Relaxed structures from a DFT study of MoCl5 adsorbed on Mo(110) precovered with 10.7 H per nm²

They can include metastable forms and reference structures, such as a clean host or a free molecule. Learned potentials proposed many of the starting structures, and made any amorphous part.

A slab (Cl5H12Mo65), relaxed in rev-vdW-DF2 with the first 32 atoms held:
82
Lattice="10.9074 0 0 -3.6358 10.2836 0 0 0 25" pbc="T T F"
Mo 0 0 6
Mo 2.727 0 6
Mo 5.454 0 6
Mo 8.181 0 6
Mo -0.909 2.571 6
Mo 1.818 2.571 6
Mo 4.545 2.571 6
Mo 7.272 2.571 6
Mo -1.818 5.142 6
Mo 0.909 5.142 6
Mo 3.636 5.142 6
Mo 6.363 5.142 6
Mo -2.727 7.713 6
Mo 0 7.713 6
Mo 2.727 7.713 6
Mo 5.454 7.713 6
Mo 0.909 1.285 8.226
Mo 3.636 1.285 8.226
Mo 6.363 1.285 8.226
Mo 9.089 1.285 8.226
Mo 0 3.856 8.226
Mo 2.727 3.856 8.226
Mo 5.454 3.856 8.226
Mo 8.181 3.856 8.226
Mo -0.909 6.427 8.226
Mo 1.818 6.427 8.226
Mo 4.545 6.427 8.226
Mo 7.272 6.427 8.226
Mo -1.818 8.998 8.226
Mo 0.909 8.998 8.226
Mo 3.636 8.998 8.226
Mo 6.363 8.998 8.226
Mo 4.538 2.568 10.447
Mo 7.28 2.57 10.441
Mo 0.901 5.147 10.443
Mo 3.629 5.128 10.439
Mo 6.354 5.122 10.442
Mo 2.755 7.7 10.433
Mo 1.828 10.276 10.45
Mo 2.727 0.017 10.461
Mo -0.903 2.567 10.463
Mo 1.83 2.566 10.463
Mo 9.075 5.133 10.48
Mo -2.722 7.724 10.49
Mo -0.024 7.727 10.485
Mo 5.474 7.689 10.473
Mo -3.588 10.269 10.495
Mo 4.568 10.269 10.455
Mo 1.005 9.007 12.541
Mo 6.411 1.247 12.65
Mo 9.108 1.297 12.621
Mo 0.03 3.836 12.632
Mo 5.472 3.813 12.583
Mo 1.855 6.395 12.599
Mo -0.861 6.459 12.643
Mo 0.921 1.252 12.701
Mo 3.752 1.326 12.665
Mo 2.745 3.822 12.653
Mo 8.245 3.871 12.722
Mo 4.577 6.415 12.656
Mo 7.306 6.373 12.683
Mo 6.408 8.904 12.7
Mo 3.631 9.001 12.663
Mo -1.739 8.998 12.874
H 0.436 5.457 13.649
H -0.238 10.027 13.604
H 10.211 0.302 13.688
H 1.278 2.928 13.743
H 6.773 2.878 13.653
H 5.691 5.369 13.689
H 3.105 5.501 13.715
H 2.17 8.053 13.711
H 7.685 0.402 13.756
H 9.521 2.92 13.767
H 3.988 3.009 13.791
H 5.073 1.048 13.959
Cl 4.885 8.051 14.63
Mo 7.78 7.743 14.79
Cl -0.75 7.626 14.932
Cl 7.841 5.228 14.99
Cl -2.378 10.277 15.016
Cl 7.154 7.881 17.044

A slab (Cl5H12Mo65), relaxed in rev-vdW-DF2 with the first 32 atoms held:
82
Lattice="10.9074 0 0 -3.6358 10.2836 0 0 0 25" pbc="T T F"
Mo 0 0 6
Mo 2.727 0 6
Mo 5.454 0 6
Mo 8.181 0 6
Mo -0.909 2.571 6
Mo 1.818 2.571 6
Mo 4.545 2.571 6
Mo 7.272 2.571 6
Mo -1.818 5.142 6
Mo 0.909 5.142 6
Mo 3.636 5.142 6
Mo 6.363 5.142 6
Mo -2.727 7.713 6
Mo 0 7.713 6
Mo 2.727 7.713 6
Mo 5.454 7.713 6
Mo 0.909 1.285 8.226
Mo 3.636 1.285 8.226
Mo 6.363 1.285 8.226
Mo 9.089 1.285 8.226
Mo 0 3.856 8.226
Mo 2.727 3.856 8.226
Mo 5.454 3.856 8.226
Mo 8.181 3.856 8.226
Mo -0.909 6.427 8.226
Mo 1.818 6.427 8.226
Mo 4.545 6.427 8.226
Mo 7.272 6.427 8.226
Mo -1.818 8.998 8.226
Mo 0.909 8.998 8.226
Mo 3.636 8.998 8.226
Mo 6.363 8.998 8.226
Mo 4.538 2.567 10.446
Mo 7.28 2.57 10.441
Mo 0.901 5.147 10.443
Mo 3.628 5.128 10.438
Mo 6.353 5.121 10.442
Mo 2.755 7.7 10.433
Mo 1.828 10.275 10.45
Mo 2.727 0.017 10.461
Mo -0.903 2.567 10.463
Mo 1.83 2.566 10.463
Mo 9.075 5.133 10.48
Mo -2.722 7.725 10.49
Mo -0.024 7.728 10.485
Mo 5.474 7.689 10.472
Mo -3.588 10.269 10.495
Mo 4.568 10.269 10.455
Mo 1.005 9.007 12.543
Mo 6.411 1.246 12.65
Mo 9.108 1.297 12.621
Mo 0.029 3.836 12.632
Mo 5.472 3.811 12.582
Mo 1.855 6.394 12.599
Mo -0.861 6.459 12.643
Mo 0.921 1.252 12.701
Mo 3.752 1.326 12.665
Mo 2.744 3.822 12.653
Mo 8.245 3.871 12.722
Mo 4.578 6.414 12.656
Mo 7.306 6.373 12.681
Mo 6.407 8.905 12.698
Mo 3.633 9 12.664
Mo -1.74 8.997 12.876
H -0.239 10.025 13.604
H 10.209 0.302 13.687
H 1.278 2.928 13.743
H 6.773 2.877 13.653
H 5.688 5.366 13.689
H 0.435 5.458 13.65
H 3.105 5.5 13.715
H 2.172 8.053 13.712
H 7.686 0.401 13.756
H 9.521 2.92 13.767
H 3.99 3.01 13.79
H 5.073 1.045 13.96
Cl 4.89 8.047 14.632
Mo 7.771 7.746 14.788
Cl -0.759 7.628 14.932
Cl 1.255 -0.001 15.014
Cl 7.838 5.233 14.99
Cl 7.16 7.89 17.046

A slab (Cl5H12Mo65), relaxed in rev-vdW-DF2 with the first 32 atoms held:
82
Lattice="10.9074 0 0 -3.6358 10.2836 0 0 0 25" pbc="T T F"
Mo 0 0 6
Mo 2.727 0 6
Mo 5.454 0 6
Mo 8.181 0 6
Mo -0.909 2.571 6
Mo 1.818 2.571 6
Mo 4.545 2.571 6
Mo 7.272 2.571 6
Mo -1.818 5.142 6
Mo 0.909 5.142 6
Mo 3.636 5.142 6
Mo 6.363 5.142 6
Mo -2.727 7.713 6
Mo 0 7.713 6
Mo 2.727 7.713 6
Mo 5.454 7.713 6
Mo 0.909 1.285 8.226
Mo 3.636 1.285 8.226
Mo 6.363 1.285 8.226
Mo 9.089 1.285 8.226
Mo 0 3.856 8.226
Mo 2.727 3.856 8.226
Mo 5.454 3.856 8.226
Mo 8.181 3.856 8.226
Mo -0.909 6.427 8.226
Mo 1.818 6.427 8.226
Mo 4.545 6.427 8.226
Mo 7.272 6.427 8.226
Mo -1.818 8.998 8.226
Mo 0.909 8.998 8.226
Mo 3.636 8.998 8.226
Mo 6.363 8.998 8.226
Mo 2.743 0.007 10.445
Mo 7.284 2.555 10.422
Mo 0.913 5.146 10.449
Mo 6.346 5.12 10.448
Mo 5.461 0 10.452
Mo -0.896 2.564 10.455
Mo 1.829 2.569 10.455
Mo 4.543 2.57 10.455
Mo 3.629 5.131 10.468
Mo 9.075 5.149 10.457
Mo 0.01 7.73 10.482
Mo 2.739 7.717 10.459
Mo 5.47 7.681 10.489
Mo 8.171 7.71 10.482
Mo -3.609 10.268 10.493
Mo 4.575 10.27 10.463
Mo 3.684 1.254 12.606
Mo 6.401 1.252 12.644
Mo 9.072 1.303 12.638
Mo 0.058 3.817 12.565
Mo 5.475 3.772 12.575
Mo -0.955 6.381 12.617
Mo 3.654 8.978 12.627
Mo 0.947 1.234 12.68
Mo 8.179 3.831 12.652
Mo 2.78 3.876 12.724
Mo 1.815 6.377 12.663
Mo 7.261 6.351 12.715
Mo 4.603 6.466 12.676
Mo 0.936 8.915 12.717
Mo -1.752 8.962 12.731
Mo 6.51 8.998 12.764
H 4.277 4.795 13.598
H 0.388 5.537 13.647
H 7.623 0.333 13.748
H 4.981 0.387 13.7
H 2.284 0.493 13.734
H 4.011 2.796 13.725
H 1.32 2.905 13.684
H 6.737 2.933 13.738
H 9.506 2.951 13.661
H 2.279 8.018 13.746
H 4.954 8.306 13.732
H 2.413 5.231 14.023
Cl 10.298 0.514 14.59
Cl 8.795 5.409 14.779
Mo 8.139 7.728 14.767
Cl 5.924 6.436 14.965
Cl -0.441 8.662 14.985
Cl 7.674 8.684 16.829

A slab (Cl5H12Mo65), relaxed in rev-vdW-DF2 with the first 32 atoms held:
82
Lattice="10.9074 0 0 -3.6358 10.2836 0 0 0 25" pbc="T T F"
Mo 0 0 6
Mo 2.727 0 6
Mo 5.454 0 6
Mo 8.181 0 6
Mo -0.909 2.571 6
Mo 1.818 2.571 6
Mo 4.545 2.571 6
Mo 7.272 2.571 6
Mo -1.818 5.142 6
Mo 0.909 5.142 6
Mo 3.636 5.142 6
Mo 6.363 5.142 6
Mo -2.727 7.713 6
Mo 0 7.713 6
Mo 2.727 7.713 6
Mo 5.454 7.713 6
Mo 0.909 1.285 8.226
Mo 3.636 1.285 8.226
Mo 6.363 1.285 8.226
Mo 9.089 1.285 8.226
Mo 0 3.856 8.226
Mo 2.727 3.856 8.226
Mo 5.454 3.856 8.226
Mo 8.181 3.856 8.226
Mo -0.909 6.427 8.226
Mo 1.818 6.427 8.226
Mo 4.545 6.427 8.226
Mo 7.272 6.427 8.226
Mo -1.818 8.998 8.226
Mo 0.909 8.998 8.226
Mo 3.636 8.998 8.226
Mo 6.363 8.998 8.226
Mo 2.738 0.013 10.443
Mo 1.831 2.582 10.434
Mo 4.566 2.568 10.443
Mo 3.633 5.128 10.447
Mo 0.899 5.15 10.44
Mo 0.029 0 10.456
Mo 8.171 0 10.479
Mo -0.904 2.559 10.461
Mo 7.298 2.565 10.477
Mo 6.357 5.126 10.456
Mo 9.084 5.154 10.483
Mo -2.721 7.701 10.452
Mo -0.005 7.732 10.494
Mo 2.736 7.711 10.482
Mo 5.447 7.68 10.464
Mo 1.841 10.272 10.491
Mo 6.402 8.949 12.538
Mo 3.698 1.301 12.61
Mo 2.764 3.836 12.637
Mo 5.48 3.785 12.626
Mo 8.206 3.77 12.633
Mo 0.051 3.863 12.625
Mo -0.927 6.354 12.646
Mo 1.819 6.385 12.622
Mo 6.356 1.202 12.727
Mo 0.969 1.28 12.662
Mo 9.194 1.318 12.686
Mo 4.597 6.403 12.673
Mo 7.285 6.451 12.707
Mo 0.895 8.925 12.663
Mo -1.808 9.003 12.68
Mo 3.658 8.977 12.794
H 5.03 9.999 13.444
H 2.336 0.532 13.684
H 1.315 2.981 13.73
H 5.86 5.374 13.669
H 0.399 5.495 13.726
H 3.104 5.493 13.707
H 2.159 7.966 13.732
H 4.88 0.481 13.79
H 6.732 2.881 13.751
H 4.026 2.952 13.754
H 9.534 3.031 13.76
H 3.215 10.272 14.088
Mo 7.649 8.241 14.73
Cl 10.637 0.566 14.799
Cl 4.894 7.829 14.808
Cl 8.433 5.892 14.869
Cl -0.794 8.647 14.987
Cl 7.285 8.447 17.054

A slab (Cl5H12Mo65), relaxed in rev-vdW-DF2 with the first 32 atoms held:
82
Lattice="10.9074 0 0 -3.6358 10.2836 0 0 0 25" pbc="T T F"
Mo 0 0 6
Mo 2.727 0 6
Mo 5.454 0 6
Mo 8.181 0 6
Mo -0.909 2.571 6
Mo 1.818 2.571 6
Mo 4.545 2.571 6
Mo 7.272 2.571 6
Mo -1.818 5.142 6
Mo 0.909 5.142 6
Mo 3.636 5.142 6
Mo 6.363 5.142 6
Mo -2.727 7.713 6
Mo 0 7.713 6
Mo 2.727 7.713 6
Mo 5.454 7.713 6
Mo 0.909 1.285 8.226
Mo 3.636 1.285 8.226
Mo 6.363 1.285 8.226
Mo 9.089 1.285 8.226
Mo 0 3.856 8.226
Mo 2.727 3.856 8.226
Mo 5.454 3.856 8.226
Mo 8.181 3.856 8.226
Mo -0.909 6.427 8.226
Mo 1.818 6.427 8.226
Mo 4.545 6.427 8.226
Mo 7.272 6.427 8.226
Mo -1.818 8.998 8.226
Mo 0.909 8.998 8.226
Mo 3.636 8.998 8.226
Mo 6.363 8.998 8.226
Mo 5.471 0.001 10.447
Mo 1.825 2.577 10.447
Mo 7.296 2.572 10.436
Mo 6.364 5.129 10.448
Mo 5.443 7.691 10.448
Mo 4.549 10.28 10.435
Mo 0.036 0.003 10.466
Mo 2.738 0.004 10.461
Mo -0.9 2.564 10.464
Mo 4.542 2.583 10.468
Mo 0.895 5.142 10.469
Mo 3.625 5.132 10.451
Mo 9.077 5.157 10.469
Mo -2.731 7.727 10.487
Mo -0.025 7.73 10.511
Mo 2.732 7.693 10.453
Mo 0.929 1.253 12.635
Mo 9.043 1.277 12.644
Mo 0.046 3.829 12.64
Mo 5.46 3.835 12.589
Mo 8.183 3.782 12.637
Mo 4.552 6.428 12.629
Mo 0.94 8.993 12.607
Mo 6.369 9.003 12.583
Mo 3.668 9.075 12.644
Mo 3.691 1.318 12.661
Mo 6.346 1.274 12.667
Mo 2.755 3.843 12.662
Mo -0.902 6.4 12.682
Mo 1.834 6.43 12.711
Mo 7.233 6.411 12.677
Mo -1.834 8.942 12.909
H 8.538 5.373 13.646
H 3.319 7.454 13.647
H 1.314 2.923 13.717
H 9.482 2.897 13.733
H 6.782 2.965 13.722
H 0.38 5.438 13.709
H 2.392 9.888 13.729
H -0.238 9.969 13.694
H 3.964 3.114 13.839
H 3.016 5.384 13.788
H 1.178 7.647 13.946
H 5.042 1.382 13.98
Cl 5.193 9.75 14.663
Cl 5.898 6.221 14.836
Mo 7.289 8.269 14.823
Cl 1.175 0.204 14.947
Cl -1.301 7.488 15.006
Cl 7.018 8.398 17.179

A slab (H12Mo64), relaxed in rev-vdW-DF2 with the first 32 atoms held:
76
Lattice="10.9074 0 0 -3.6358 10.2836 0 0 0 25" pbc="T T F"
Mo 0 0 6
Mo 2.727 0 6
Mo 5.454 0 6
Mo 8.181 0 6
Mo -0.909 2.571 6
Mo 1.818 2.571 6
Mo 4.545 2.571 6
Mo 7.272 2.571 6
Mo -1.818 5.142 6
Mo 0.909 5.142 6
Mo 3.636 5.142 6
Mo 6.363 5.142 6
Mo -2.727 7.713 6
Mo 0 7.713 6
Mo 2.727 7.713 6
Mo 5.454 7.713 6
Mo 0.909 1.285 8.226
Mo 3.636 1.285 8.226
Mo 6.363 1.285 8.226
Mo 9.089 1.285 8.226
Mo 0 3.856 8.226
Mo 2.727 3.856 8.226
Mo 5.454 3.856 8.226
Mo 8.181 3.856 8.226
Mo -0.909 6.427 8.226
Mo 1.818 6.427 8.226
Mo 4.545 6.427 8.226
Mo 7.272 6.427 8.226
Mo -1.818 8.998 8.226
Mo 0.909 8.998 8.226
Mo 3.636 8.998 8.226
Mo 6.363 8.998 8.226
Mo 8.176 7.704 10.435
Mo -0.897 2.565 10.463
Mo 1.829 2.567 10.462
Mo 4.548 2.57 10.46
Mo 7.285 2.572 10.457
Mo -1.812 5.145 10.461
Mo 0.914 5.135 10.46
Mo 3.635 5.141 10.466
Mo 6.363 5.14 10.46
Mo 0.002 7.712 10.473
Mo 2.731 7.707 10.463
Mo 5.458 7.704 10.455
Mo -3.628 10.273 10.463
Mo -0.904 10.28 10.459
Mo 1.826 10.274 10.462
Mo 4.559 10.276 10.459
Mo 0.968 1.269 12.646
Mo 6.432 1.271 12.646
Mo 8.197 3.841 12.624
Mo -0.934 6.43 12.6
Mo 4.57 6.414 12.632
Mo 7.29 6.413 12.622
Mo -1.802 8.954 12.615
Mo 3.69 8.956 12.64
Mo 6.414 8.967 12.63
Mo 9.139 1.243 12.666
Mo 3.692 1.276 12.67
Mo 2.747 3.814 12.67
Mo 5.486 3.817 12.665
Mo 0.001 3.859 12.664
Mo 1.831 6.419 12.659
Mo 0.915 8.997 12.659
H 7.705 0.342 13.741
H 10.449 0.333 13.742
H 5.057 0.423 13.716
H 9.471 2.938 13.737
H 0.358 5.532 13.72
H 3.125 5.496 13.72
H 5.872 5.505 13.724
H 2.212 8.069 13.741
H -0.53 9.928 13.692
H 1.274 2.935 13.757
H 4.012 2.942 13.786
H 6.763 2.927 13.753
